Relaxed structures: amorphous SiO2/HfO2 with an oxide layer of 75% Na and 25% La

Each slab has the added oxide between SiO2 below and HfO2 above. Learned potentials melted, quenched and relaxed it. DFT then relaxed only its middle, for up to 12 steps.

A slab (Hf24La2Na6O102Si24), relaxed in r2SCAN:
158
Lattice="10.5 0 0 0 10.5 0 0 0 28" pbc="T T F"
O 8.038 7.598 5.061
O 1.297 8.131 5.147
O 9.515 9.741 5.084
O 1.598 0.231 5.311
O 1.614 5.299 5.264
O 8.597 4.931 5.447
O 6.602 9.758 5.54
O 2.584 2.646 5.561
Si 0.568 9.525 5.644
Si 8.099 9.102 5.691
O 4.185 0.449 6.022
Si 8.619 6.443 6.025
Si 1.216 6.733 5.987
Si 2.69 1.112 6.144
O 0.085 3.268 6.059
Si 1.607 3.85 6.069
O 10.165 6.702 6.427
Si 9.147 3.828 6.522
O 7.977 2.748 6.688
Si 5.559 10.349 6.68
O 2.138 6.81 7.322
O 8.351 9.051 7.303
O 0.426 9.484 7.271
O 6.371 1.012 7.427
O 7.773 6.522 7.398
O 2.039 4.202 7.587
O 2.243 1.185 7.713
O 9.152 0.88 7.888
Si 7.746 1.691 7.884
O 5.19 9.317 7.912
O 9.245 4.48 8.031
Si 9.56 9.828 8.058
Si 2.451 5.575 8.335
Si 8.066 5.465 8.578
O 4.051 5.562 8.581
O 6.657 4.666 8.658
Si 5.464 5.614 9.329
O 5.97 7.139 9.286
Si 5.484 8.676 9.328
Si 2.306 1.52 9.36
O 7.494 2.054 9.461
O 9.428 9.258 9.584
Na 10.223 3.18 9.749
O 6.711 9.642 9.746
O 1.786 5.54 9.806
O 0.884 1.16 9.888
O 2.807 3.081 9.856
O 8.662 6.042 9.941
O 3.625 0.735 10.02
Na 5.144 2.53 10.072
O 4.135 8.721 10.23
Si 8.076 9.39 10.546
O 5.423 5.053 10.827
Si 2.151 4.263 10.874
Si 7.884 1.792 11.089
Na 0.946 8.309 11.052
Si 3.832 10.061 11.164
O 8.297 0.221 11.415
O 7.794 8.045 11.354
O 9.054 2.693 11.517
Si 8.541 6.579 11.497
O 0.898 3.752 11.615
O 6.478 2.084 11.881
O 2.403 9.916 11.944
Na 0.419 1.531 12.006
O 3.212 4.852 11.955
O 9.94 7.047 12.167
O 5.033 10.143 12.183
Si 4.744 5.194 12.314
O 7.838 5.48 12.395
Na 9.727 4.16 12.989
O 5.409 4.021 13.239
O 4.952 6.51 13.186
Si 6.288 2.627 13.421
O 0.586 9.208 13.532
Si 1.994 10.004 13.588
O 1.682 1.092 13.946
O 7.578 7.729 14.033
Hf 9.543 7.989 14.029
La 5.354 8.798 14.031
O 7.611 3.079 14.205
O 5.389 1.624 14.33
O 3.155 9.345 14.456
La 7.159 5.506 14.59
O 9.739 6.333 15.048
O 0.106 3.746 15.114
O 3.387 3.589 15.297
O 9.03 9.418 15.417
Hf 1.551 2.451 15.454
Na 8.794 1.649 15.68
O 5.292 6.698 15.998
Hf 4.742 2.15 16.145
Hf 3.764 5.421 16.149
O 6.408 9.17 16.386
O 5.774 4.021 16.458
Hf 0.2 5.34 16.485
O 2.084 6.476 16.462
Si 8.045 9.16 16.631
O 3.019 1.202 16.71
O 0.436 1.274 16.702
O 6.227 1.238 17.008
O 1.651 3.964 17.064
O 7.953 7.669 17.381
O 9.088 4.993 17.684
O 8.522 10.276 17.736
Hf 5.68 7.738 17.79
O 0 7.185 17.875
O 3.822 8.225 17.93
Hf 1.647 0.652 18.058
O 4.082 5.368 18.123
O 4.274 2.872 18.346
Hf 5.875 4.085 18.421
Hf 2.04 7.49 18.408
Hf 6.985 0.541 18.641
Hf 8.853 6.6 18.746
Hf 2.611 3.921 18.765
O 6.61 5.997 18.959
O 1.389 9.337 18.97
O 6.281 9.244 19.143
O 1.478 2.263 19.169
O 6.799 2.48 19.218
O 1.579 5.685 19.212
O 2.697 0.545 20.788
O 7.948 0.545 20.792
O 2.695 4.045 20.79
O 7.947 4.045 20.794
O 2.698 7.545 20.787
O 7.949 7.544 20.793
O 0.169 0.545 20.981
O 5.42 0.545 20.985
O 0.168 4.046 20.985
O 5.417 4.043 20.984
O 0.169 7.546 20.984
O 5.422 7.544 20.984
Hf 1.283 2.296 21.272
Hf 6.535 2.295 21.277
Hf 1.283 5.797 21.271
Hf 6.534 5.793 21.275
Hf 1.285 9.295 21.269
Hf 6.536 9.295 21.274
Hf 3.948 0.543 22.374
Hf 9.2 0.544 22.375
Hf 3.946 4.043 22.375
Hf 9.198 4.044 22.378
Hf 3.948 7.544 22.372
Hf 9.198 7.545 22.377
O 2.652 2.297 22.746
O 2.651 5.8 22.745
O 2.653 9.298 22.744
O 7.903 9.297 22.75
O 5.094 2.294 22.802
O 7.904 2.297 22.752
O 10.346 2.293 22.798
O 5.093 5.793 22.797
O 7.902 5.796 22.751
O 10.345 5.795 22.799
O 5.094 9.293 22.797
O 10.346 9.295 22.797

A slab (Hf24La2Na6O102Si24), relaxed in r2SCAN:
158
Lattice="10.5 0 0 0 10.5 0 0 0 29" pbc="T T F"
O 3.55 8.438 5.445
O 6.117 7.909 5.506
O 0.806 8.001 5.639
O 8.722 7.001 5.677
O 2.307 5.9 5.886
O 5.354 0.035 6.104
O 6.654 5.325 6.147
Si 2.321 7.546 6.067
Si 4.986 8.916 6.131
Si 7.18 6.887 6.237
O 6.625 2.439 6.508
Si 10.06 7.42 6.543
Si 6.469 0.862 7.029
O 7.717 10.283 6.973
O 0.992 3.598 7.08
Si 6.401 3.985 7.09
Si 1.484 5.181 7.134
O 0.138 6.085 7.304
O 9.618 8.591 7.595
O 4.889 4.062 7.659
O 7.299 7.582 7.723
O 2.421 7.739 7.682
O 4.834 8.659 7.738
Si 8.091 9.01 7.96
O 7.447 4.266 8.289
Si 1.266 2.675 8.415
O 2.571 5.163 8.36
O 0.709 1.144 8.527
Si 3.432 8.661 8.532
O 2.777 10.134 8.524
O 2.889 2.609 8.606
O 6.251 1.048 8.653
Si 3.678 4.028 8.726
O 8.682 1.909 8.752
O 7.786 9.65 9.393
Si 7.952 3.196 9.463
O 0.67 3.729 9.507
Si 1.671 0.331 9.586
Si 7.713 0.837 9.637
Na 0.942 7.4 9.745
O 3.487 8.02 10.009
O 4.28 4.237 10.157
O 0.721 9.748 10.348
O 7.069 2.227 10.484
O 8.866 3.94 10.58
O 2.125 1.367 10.806
Si 10.423 4.234 10.825
O 8.848 0.462 11.01
O 10.444 5.838 11.171
O 9.501 8.273 11.369
Si 9.95 9.843 11.45
O 7.856 6.219 11.593
O 5.531 7.322 11.592
Si 3.881 7.563 11.579
Si 4.043 4.626 11.699
O 3.233 6.042 11.689
O 0.653 3.373 11.978
Si 9.331 6.782 12.022
Si 1.952 2.377 12.104
O 5.582 4.759 12.201
Na 5.674 9.678 12.25
Si 6.415 6.154 12.307
Na 8.11 2.078 12.394
O 3.249 3.355 12.351
O 3.575 8.712 12.589
O 10.456 10.183 12.959
O 1.731 1.534 13.452
O 9.527 6.774 13.584
O 6.66 6.312 13.902
Si 0.307 0.906 14.049
O 6.581 2.005 13.996
O 9.617 1.965 14.015
O 7.076 9.81 14.002
O 3.968 5.981 14.438
Si 6.579 0.62 14.821
Na 4.491 2.792 14.891
Na 3.924 8.739 14.921
Na 0.743 6.014 14.963
Si 5.402 5.998 15.063
La 8.149 8.061 15.216
La 8.271 3.212 15.438
O 5.111 0.385 15.544
O 0.61 0.423 15.56
O 5.901 4.579 15.755
O 5.779 7.387 15.884
O 10.227 4.28 16.144
O 7.453 0.884 16.194
O 10.132 7.632 16.236
Hf 5.776 0.55 17.521
O 2.037 2.444 17.52
O 4.835 2.414 17.548
O 7.242 9.046 17.516
O 2.01 9.356 17.55
Hf 0.888 0.649 17.555
O 7.403 3.054 17.563
O 4.448 5.922 17.653
O 7.121 5.961 17.719
O 4.681 9.342 17.651
Hf 0.629 3.979 17.832
O 1.515 5.937 17.755
Hf 5.728 4.271 17.876
Hf 0.594 7.873 17.894
Hf 5.696 7.584 17.961
O 10.009 2.075 18.108
O 10.037 9.812 18.273
O 9.566 4.381 19.092
O 9.513 7.491 19.108
Hf 8.333 9.291 19.135
Hf 3.322 2.381 19.156
Hf 8.389 2.592 19.162
Hf 3.064 5.905 19.177
Hf 3.272 9.425 19.198
O 4.452 0.66 19.317
O 7.386 0.7 19.342
Hf 8.304 5.917 19.276
O 4.308 4.159 19.387
O 1.858 0.676 19.54
O 4.281 7.632 19.47
O 1.815 4.115 19.647
O 7.008 4.199 19.707
O 1.794 7.721 19.673
O 7.006 7.676 19.695
O 2.954 2.434 21.31
O 8.204 2.431 21.309
O 2.955 5.923 21.309
O 8.204 5.928 21.308
O 2.958 9.423 21.304
O 8.21 9.425 21.308
O 0.425 2.426 21.499
O 5.675 2.428 21.503
O 0.426 5.925 21.5
O 5.676 5.926 21.505
O 0.43 9.426 21.507
O 5.681 9.425 21.497
Hf 1.541 0.678 21.789
Hf 6.793 0.678 21.785
Hf 1.545 4.177 21.791
Hf 6.794 4.177 21.791
Hf 1.545 7.675 21.787
Hf 6.796 7.675 21.79
Hf 4.207 2.426 22.895
Hf 9.456 2.426 22.893
Hf 4.207 5.924 22.896
Hf 9.458 5.926 22.894
Hf 4.21 9.424 22.888
Hf 9.457 9.425 22.896
O 0.101 0.678 23.318
O 2.91 0.679 23.26
O 5.351 0.673 23.31
O 8.158 0.68 23.261
O 0.105 4.174 23.317
O 2.911 4.183 23.269
O 5.355 4.173 23.32
O 8.162 4.183 23.266
O 0.106 7.674 23.316
O 2.914 7.677 23.259
O 5.356 7.678 23.317
O 8.164 7.678 23.266

A slab (Hf24La2Na6O102Si24), relaxed in r2SCAN:
158
Lattice="10.5 0 0 0 10.5 0 0 0 29" pbc="T T F"
O 10.174 3.996 5.497
O 0.719 6.55 5.565
O 10.313 9.225 5.658
O 7.575 3.194 5.799
O 9.475 1.37 5.889
O 2.319 4.42 5.876
O 6.128 1.006 5.975
Si 0.816 5 6.13
Si 9.132 2.937 6.206
O 4.923 3.544 6.15
Si 0.765 8.012 6.269
O 2.261 8.677 6.329
O 4.152 6.164 6.418
Si 10.264 0.127 6.542
Si 6.217 2.586 6.476
Si 3.755 4.588 6.649
O 5.412 8.695 6.552
O 3.888 0.28 6.729
O 1.303 0.606 6.758
Si 5.433 10.312 6.87
Si 2.505 10.096 7.131
Si 4.936 7.294 7.294
O 0.504 5.069 7.728
O 6.242 6.45 7.742
O 9.269 3.171 7.81
O 0.287 7.834 7.813
O 9.679 10.195 8.005
O 6.409 2.52 8.102
O 3.454 4.271 8.212
O 8.171 8.088 8.163
O 6.099 10.469 8.352
Si 9.75 4.507 8.595
O 4.032 7.667 8.599
Si 9.619 8.668 8.563
O 8.523 5.543 8.721
Si 7.463 6.754 8.734
O 2.544 9.824 8.723
Si 6.594 1.3 9.163
Si 3.45 8.813 9.615
Si 3.69 3.773 9.732
O 8.053 0.826 9.798
O 3.487 2.185 9.794
O 10.286 4.352 10.12
O 9.669 8.95 10.131
O 6.653 6.669 10.233
O 5.042 4.518 10.349
O 4.71 9.479 10.38
O 5.75 1.413 10.542
O 2.427 4.409 10.595
O 2.322 8.411 10.692
Si 9.014 10.361 10.757
Si 5.429 5.92 11.093
Si 0.963 4.797 11.23
Si 4.866 0.293 11.344
O 10.152 0.833 11.308
La 1.768 1.855 11.393
O 4.011 6.69 11.351
O 1.164 6.37 11.64
Si 2.555 7.299 11.848
O 8.177 9.637 11.965
O 3.466 0.507 12.067
Na 9.118 2.75 12.129
O 0.599 3.874 12.485
O 5.895 5.645 12.65
O 5.804 10.413 12.655
O 7.638 7.377 13.378
O 2.507 7.814 13.351
Si 8.345 8.858 13.378
O 1.467 1.414 13.626
Na 1.084 9.716 13.553
Na 0.25 6.625 13.697
O 7.015 2.055 13.781
Si 6.847 6.063 13.921
O 9.791 8.593 13.945
Si 6.423 0.537 14.003
Na 3.822 9.683 13.968
O 7.74 4.68 14.153
O 7.607 9.94 14.457
O 9.343 2.654 14.609
Si 7.823 3.141 14.758
O 5.35 0.468 15.174
Hf 0.649 2.044 15.189
O 6.19 6.479 15.363
Na 3.534 4.953 15.603
O 1.693 3.602 15.834
Na 9.398 9.485 15.904
O 0.823 0.172 15.97
O 7.225 3.061 16.248
La 6.25 0.036 17.23
Hf 6.186 6.952 17.365
O 4.981 8.586 17.403
O 10.3 2.222 17.451
O 5.012 5.186 17.489
O 2.435 5.56 17.602
O 2.384 8.668 17.629
O 2.322 1.729 17.727
O 10.438 5.382 17.691
O 10.4 8.74 17.726
O 5.177 2.045 17.754
Hf 1.329 3.677 17.786
O 7.65 8.288 17.874
Hf 1.331 10.413 17.864
Hf 6.363 3.707 17.955
O 7.498 5.577 18.137
Hf 1.193 7.07 18.197
O 8.181 0.285 18.59
Hf 9.325 1.855 19.106
O 7.973 3.329 19.135
Hf 9.037 8.985 19.114
Hf 3.791 1.778 19.171
Hf 9.146 5.147 19.163
Hf 3.811 5.357 19.19
Hf 3.889 8.778 19.153
O 2.74 3.617 19.302
O 2.744 10.472 19.393
O 5.216 7.021 19.5
O 5.218 10.47 19.548
O 0.015 0.101 19.569
O 0.013 3.596 19.643
O 2.572 7.075 19.639
O 10.125 7.052 19.63
O 5.233 3.713 19.691
O 4.045 1.828 21.276
O 9.296 1.83 21.28
O 4.036 5.314 21.279
O 9.286 5.314 21.28
O 4.043 8.817 21.278
O 9.295 8.817 21.279
O 1.319 1.819 21.471
O 6.57 1.823 21.473
O 1.313 5.316 21.475
O 6.562 5.322 21.48
O 1.32 8.814 21.467
O 6.565 8.819 21.474
Hf 0.206 0.066 21.761
Hf 5.455 0.072 21.762
Hf 0.196 3.566 21.766
Hf 5.449 3.57 21.765
Hf 0.201 7.065 21.763
Hf 5.449 7.069 21.766
Hf 2.787 1.819 22.858
Hf 8.038 1.822 22.863
Hf 2.782 5.314 22.862
Hf 8.033 5.319 22.866
Hf 2.786 8.814 22.858
Hf 8.036 8.819 22.86
O 4.077 0.071 23.227
O 9.329 0.071 23.227
O 4.073 3.568 23.236
O 9.323 3.57 23.241
O 4.074 7.067 23.233
O 9.326 7.067 23.231
O 1.638 0.064 23.285
O 6.889 0.07 23.288
O 1.632 3.566 23.292
O 6.882 3.57 23.295
O 1.634 7.067 23.291
O 6.884 7.074 23.296

A slab (Hf24La2Na6O102Si24), relaxed in r2SCAN:
158
Lattice="10.5 0 0 0 10.5 0 0 0 29" pbc="T T F"
O 3.506 0.895 5.474
O 6.03 0.002 5.601
O 0.724 1.404 5.625
O 8.492 1.073 5.702
O 3.828 8.836 5.913
Si 4.524 10.298 6.137
Si 2.151 1.126 6.357
Si 7.138 0.727 6.547
Si 9.848 1.529 6.482
O 7.426 4.479 6.53
O 1.508 7.546 6.475
O 4.62 3.964 6.586
O 1.972 4.996 6.683
O 9.909 5.659 6.765
O 9.697 3.078 6.888
Si 2.565 8.672 6.957
O 6.497 2.115 7.118
Si 0.924 6.165 7.149
O 1.912 10.171 7.079
Si 6.124 3.7 7.189
Si 8.919 4.444 7.236
O 2.488 2.455 7.253
Si 3.104 3.962 7.254
O 7.571 10.186 7.731
O 4.598 0.019 7.775
O 9.974 0.565 7.795
O 3.237 8.404 8.432
Si 8.942 10.105 8.613
O 6.092 4.233 8.733
O 3.309 4.565 8.719
O 0.801 6.593 8.718
O 9.435 8.549 8.847
O 8.658 4.427 8.855
O 7.317 6.759 9.121
Si 4.135 9.627 9.06
Si 4.678 4.867 9.611
O 5.531 8.968 9.551
Si 10.466 7.551 9.699
Na 7.665 2.458 9.837
O 4.926 6.455 9.761
Si 8.25 5.665 9.887
O 8.76 0.384 10.031
Si 6.124 7.522 9.962
O 3.147 10.215 10.184
O 9.51 6.486 10.491
O 1.093 8.285 10.556
O 7.444 4.853 11.019
O 0.711 0.193 11.051
O 4.398 4.352 11.115
Si 1.913 9.592 11.149
O 6.881 7.841 11.355
Si 9.648 0.269 11.454
O 6.821 2.472 11.906
O 9 9.384 12.093
O 6.544 10.332 12.205
O 9.471 1.583 12.312
Si 7.179 4.007 12.38
Si 7.431 8.977 12.366
O 2.491 9.331 12.579
Si 4.383 5.056 12.681
O 4.42 6.646 12.711
Si 6.444 1.265 12.991
Na 2.628 2.273 13.23
O 8.569 4.088 13.216
O 5.905 4.535 13.187
O 4.919 1.509 13.496
O 3.319 4.41 13.692
O 7.253 8.324 13.822
O 7.514 1.341 14.177
La 3.831 8.349 14.211
Hf 9.493 1.903 14.351
O 0.088 0.156 14.559
Si 8.864 4.881 14.677
O 10.23 5.67 14.73
O 7.552 5.838 14.841
Na 0.114 8.159 14.751
O 0.888 2.674 14.911
O 2.985 0.794 15.145
Si 4.605 1.01 15.09
Si 7.266 7.398 15.169
O 5.346 10.107 15.223
Na 5.534 4.731 15.44
O 2.299 7.24 15.373
O 8.733 3.547 15.582
La 1.821 5.027 15.701
Na 7.587 10.36 15.778
O 5.821 7.461 15.902
Hf 1.165 1.013 15.991
O 5.063 2.263 15.998
O 8.529 7.945 15.995
O 9.52 1.341 16.429
O 3.955 4.455 17.308
O 3.825 9.534 17.488
Hf 8.803 2.809 17.64
O 0.076 3.771 17.571
O 7.128 4.231 17.565
Na 2.088 8.052 17.613
O 10.489 9.113 17.634
O 7.231 9.506 17.723
Hf 5.334 2.994 17.847
Hf 5.412 8.353 17.803
O 1.63 0.882 18.038
Hf 8.788 8.087 18.001
O 6.948 1.746 18.083
O 1.712 5.966 18.146
O 6.934 7.125 18.553
O 4.209 7.084 18.7
O 9.3 6.34 18.787
O 4.27 1.826 18.945
Hf 3.511 0.058 19.131
O 9.191 1.276 19.093
Hf 0.295 4.947 19.118
Hf 3.491 5.31 19.063
Hf 0.222 10.423 19.127
Hf 7.335 5.321 19.216
Hf 7.356 0.236 19.273
O 5.444 4.342 19.609
O 5.433 9.634 19.612
O 8.87 3.964 19.652
O 8.89 9.288 19.721
O 1.987 4.045 19.795
O 1.908 9.407 19.762
O 0.181 5.305 21.346
O 3.666 5.306 21.347
O 7.171 5.304 21.343
O 0.18 0.056 21.35
O 3.675 0.054 21.354
O 7.179 0.055 21.356
O 0.181 2.778 21.549
O 3.678 2.778 21.547
O 7.182 2.779 21.544
O 0.174 8.03 21.542
O 3.674 8.029 21.548
O 7.176 8.029 21.539
Hf 1.929 3.896 21.835
Hf 5.428 3.895 21.828
Hf 8.932 3.893 21.831
Hf 1.924 9.146 21.835
Hf 5.426 9.146 21.838
Hf 8.926 9.146 21.834
Hf 0.18 1.307 22.938
Hf 3.68 1.309 22.938
Hf 7.181 1.312 22.938
Hf 0.174 6.56 22.932
Hf 3.672 6.557 22.932
Hf 7.173 6.559 22.927
O 1.927 0.015 23.31
O 5.429 0.016 23.311
O 8.934 0.016 23.308
O 1.925 5.266 23.309
O 5.421 5.266 23.297
O 8.925 5.268 23.298
O 1.931 2.458 23.365
O 5.432 2.458 23.358
O 8.93 2.459 23.365
O 1.921 7.709 23.362
O 5.426 7.706 23.36
O 8.922 7.708 23.359

A slab (Hf24La2Na6O102Si24), relaxed in r2SCAN:
158
Lattice="10.5 0 0 0 10.5 0 0 0 28" pbc="T T F"
O 4.682 3.587 5.027
O 3.889 1.062 5.111
O 7.399 4.626 5.139
O 5.248 6.187 5.105
O 4.439 8.883 5.201
O 0.279 1.008 5.544
O 2.062 2.992 5.464
Si 5.783 4.693 5.522
O 9.86 3.636 5.715
Si 3.622 2.554 5.75
O 8.658 9.953 5.8
O 9.553 6.292 5.873
Si 5.192 7.603 5.899
Si 4.602 10.347 5.909
Si 0.587 2.57 6.036
Si 8.778 4.847 6.04
O 6.201 0.14 6.076
O 6.732 8.081 6.176
O 0.325 8.695 6.311
Si 10.162 10.208 6.341
Si 7.301 9.563 6.579
Si 10.303 7.266 6.965
O 5.727 4.439 7.115
O 4.367 7.405 7.27
O 3.867 2.398 7.37
O 4.069 10.345 7.454
O 8.222 4.952 7.586
O 1.017 6.368 7.581
O 0.714 2.523 7.651
O 10.142 0.188 7.895
O 9.318 7.638 8.209
O 7.586 9.566 8.181
Si 6.739 4.906 8.273
Si 4.22 1.172 8.396
Si 10.347 1.604 8.663
Si 4.479 6.776 8.743
O 3.259 5.775 8.833
Si 1.677 5.566 8.925
O 5.948 6.111 8.914
O 8.937 2.306 9.05
O 5.595 1.112 9.226
Si 8.37 8.582 9.176
O 1.694 3.985 9.336
O 3.058 1.443 9.477
O 6.997 3.925 9.556
O 9.47 4.816 9.874
O 4.495 7.739 10.032
O 7.147 7.983 10.013
O 0.675 1.665 10.057
Si 2.048 2.571 10.108
Si 8.513 3.507 10.063
O 1.029 6.34 10.211
O 9.216 9.508 10.223
Si 5.839 0.749 10.811
Na 0.836 8.591 10.898
O 7.445 0.833 11.044
Si 10.185 5.785 10.987
Si 5.821 8.158 10.965
O 5.35 9.733 11.152
O 9.339 7.056 11.428
Na 6.199 4.943 11.529
O 2.613 2.909 11.562
Si 8.492 10.187 11.552
O 4.987 1.721 11.746
O 8.445 3.278 11.661
O 6.071 7.178 12.215
O 10.475 4.85 12.275
O 7.595 9.201 12.444
O 9.688 0.221 12.468
Si 3.952 2.754 12.57
Na 3.481 10.195 12.695
O 4.673 4.119 12.844
O 1.461 9.44 12.808
Si 9.118 4.157 12.957
O 8.018 5.331 13.221
Hf 8.174 7.394 13.16
Si 0.112 9.758 13.55
O 3.368 1.936 13.827
Na 8.47 1.435 13.908
O 9.718 8.42 13.881
Na 1.145 2.647 14.163
O 9.521 3.252 14.151
Na 5.622 5.555 14.201
O 4.608 9.735 14.512
O 0.154 0.289 14.812
O 7.186 7.379 15.038
O 7.19 0.519 15.337
Hf 6.165 9.245 15.37
La 3.702 1.009 15.946
O 1.588 2.136 16.429
Hf 0.337 0.623 16.771
O 5.579 5.259 16.844
O 5.242 7.844 16.752
O 8.911 5.006 16.867
O 2.112 5.129 16.884
O 2.054 10.105 16.886
Hf 7.415 6.461 16.988
O 9.266 7.436 16.974
O 2.041 7.539 17.023
O 9.036 10.031 16.992
O 5.696 10.347 17.088
Hf 7.572 0.893 17.285
Hf 0.404 6.309 17.412
Hf 3.735 6.409 17.358
O 9.504 2.061 17.612
O 4.284 2.642 17.643
O 7.099 2.692 18.08
La 2.125 3.336 18.298
Hf 8.871 3.803 18.426
Hf 5.537 3.931 18.423
O 7.244 7.82 18.454
Hf 2.096 8.969 18.537
Hf 9.124 8.795 18.553
Hf 5.425 8.994 18.569
O 0.167 4.875 18.885
O 3.867 5.067 18.95
O 7.298 5.126 18.94
O 0.366 7.664 18.906
O 3.808 7.702 18.869
O 0.344 10.269 18.891
O 3.779 10.236 19.019
O 7.358 10.306 19.015
O 2.041 3.862 20.642
O 5.54 3.862 20.641
O 9.035 3.864 20.644
O 2.051 9.112 20.638
O 5.552 9.112 20.642
O 9.046 9.114 20.639
O 2.044 1.141 20.831
O 5.545 1.14 20.838
O 9.044 1.144 20.835
O 2.045 6.391 20.836
O 5.547 6.391 20.838
O 9.046 6.391 20.837
Hf 0.294 0.029 21.117
Hf 3.794 0.027 21.121
Hf 7.295 0.027 21.125
Hf 0.294 5.278 21.124
Hf 3.795 5.278 21.122
Hf 7.294 5.276 21.126
Hf 2.041 2.613 22.225
Hf 5.541 2.615 22.227
Hf 9.041 2.614 22.228
Hf 2.048 7.865 22.223
Hf 5.549 7.864 22.228
Hf 9.048 7.865 22.225
O 0.293 1.466 22.648
O 3.789 1.469 22.647
O 0.287 3.909 22.598
O 3.79 3.912 22.599
O 7.285 3.909 22.602
O 3.796 6.721 22.647
O 0.297 9.16 22.591
O 3.799 9.163 22.599
O 7.3 9.161 22.601
O 7.293 1.467 22.652
O 0.298 6.718 22.652
O 7.299 6.717 22.653

A slab (Hf24La2Na6O102Si24), relaxed in r2SCAN:
158
Lattice="10.5 0 0 0 10.5 0 0 0 29" pbc="T T F"
O 6.337 0.711 5.531
O 6.951 3.549 5.462
O 4.456 2.57 5.832
O 8.089 6.135 5.787
O 9.718 8.455 5.844
Si 6.037 2.273 5.973
O 7.079 8.586 6.014
O 1.895 8.942 5.996
O 0.237 0.528 6.138
Si 7.242 4.876 6.434
Si 8.378 7.651 6.379
Si 0.393 9.435 6.438
O 2.039 2.406 6.469
O 3.613 6.975 6.523
O 4.548 9.423 6.503
Si 6.135 9.835 6.453
O 5.799 5.492 6.827
Si 3.227 8.515 6.851
Si 0.662 1.818 7.045
O 9.952 2.892 6.96
Si 3.451 2.865 7.088
O 3.433 4.455 7.37
Si 4.321 5.8 7.394
O 6.229 2.314 7.571
O 8.01 4.345 7.779
O 8.595 7.397 7.967
O 6.647 10.227 7.95
O 0.296 9.447 8.051
Si 8.977 3.139 8.242
O 2.76 8.645 8.425
O 3.767 2.085 8.505
Si 6.831 1.205 8.571
O 0.946 1.65 8.655
O 8.358 1.677 8.673
O 4.397 6.359 8.89
Si 1.286 8.733 9.112
O 0.512 7.299 9.289
Si 9.356 7.017 9.421
O 9.871 3.441 9.546
Na 9.261 10.352 9.601
O 5.965 1.543 9.886
Si 4.388 1.906 9.98
Si 0.429 2.34 10.087
O 8.892 5.739 10.151
O 6.354 7.589 10.181
Si 4.835 7.073 10.272
O 8.95 8.313 10.365
O 1.58 9.521 10.495
O 3.66 0.632 10.668
O 4.452 3.315 10.758
O 4.002 8.389 10.803
O 7.295 10.132 10.796
Si 7.435 8.58 10.936
O 1.565 3.118 10.962
O 10.273 1.236 11.053
Si 3.108 9.694 11.189
O 4.541 5.937 11.392
Na 7.065 1.512 11.912
Si 4.51 4.409 11.942
Na 8.415 5.625 12.287
O 7.385 8.001 12.499
Si 1.701 3.438 12.568
O 2.762 9.688 12.739
O 3.175 4.129 12.819
O 5.877 4.28 12.837
La 0.545 0.04 12.858
O 0.608 4.514 13.125
Na 4.561 8.189 13.397
O 1.658 2.071 13.451
O 6.668 10.216 13.627
O 4.929 1.658 13.686
O 9.266 9.467 13.729
Si 7.744 8.993 13.771
Si 5.922 4.878 14.39
O 4.798 6.025 14.403
Si 6.188 1.048 14.456
O 7.499 2.033 14.461
O 7.458 5.326 14.784
Hf 0.638 4.965 15.069
O 7.265 8.22 15.115
La 3.36 2.147 15.316
O 5.64 3.761 15.539
O 1.933 6.551 15.555
O 4.34 8.395 15.628
O 9.739 3.749 15.771
O 2.116 3.918 15.764
O 9.887 6.623 15.799
O 5.66 0.558 15.925
Hf 7.814 3.419 15.892
Hf 3.938 6.518 16.163
Hf 8.047 6.981 16.573
Hf 5.732 9.218 16.726
O 5.909 6.868 17.133
Hf 0.84 7.333 17.172
O 0.783 9.281 17.167
O 1.726 1.238 17.308
O 7.662 2.104 17.32
O 7.662 8.875 17.506
Na 0.737 3.147 17.643
O 7.923 5.189 17.652
O 2.859 7.448 17.67
O 4.151 5.003 17.799
Si 0.966 0.081 18.128
O 0.69 5.42 18.111
O 9.5 7.354 18.321
O 4.653 9.626 18.299
O 9.884 0.236 18.735
Hf 5.928 5.604 18.845
Hf 8.126 2.052 19.149
Hf 2.631 5.433 19.096
Na 3.407 1.732 19.21
O 9.56 3.435 19.161
Hf 9.409 5.354 19.193
Hf 8.627 9.111 19.204
Hf 3.426 8.525 19.351
O 1.936 10.228 19.439
O 7.371 0.126 19.607
O 2.106 3.643 19.61
O 6.805 3.651 19.559
O 4.332 6.776 19.613
O 7.242 6.97 19.617
O 1.653 7.208 19.672
O 0.145 1.835 21.192
O 5.394 1.835 21.199
O 0.145 5.336 21.194
O 5.394 5.335 21.2
O 0.145 8.834 21.195
O 5.395 8.834 21.199
O 2.672 1.83 21.394
O 7.92 1.83 21.395
O 2.672 5.33 21.393
O 7.921 5.331 21.394
O 2.673 8.83 21.391
O 7.923 8.829 21.395
Hf 1.56 0.08 21.678
Hf 6.809 0.079 21.684
Hf 1.56 3.58 21.677
Hf 6.808 3.58 21.683
Hf 1.56 7.08 21.677
Hf 6.809 7.08 21.683
Hf 4.145 1.829 22.784
Hf 9.397 1.829 22.778
Hf 4.144 5.329 22.783
Hf 9.396 5.33 22.779
Hf 4.144 8.829 22.782
Hf 9.397 8.828 22.781
O 0.192 3.581 23.149
O 0.192 0.084 23.151
O 3 0.08 23.206
O 5.441 0.082 23.156
O 8.252 0.08 23.206
O 2.999 3.581 23.205
O 5.441 3.582 23.157
O 8.252 3.58 23.205
O 0.193 7.083 23.151
O 2.999 7.08 23.204
O 5.44 7.083 23.157
O 8.251 7.079 23.208
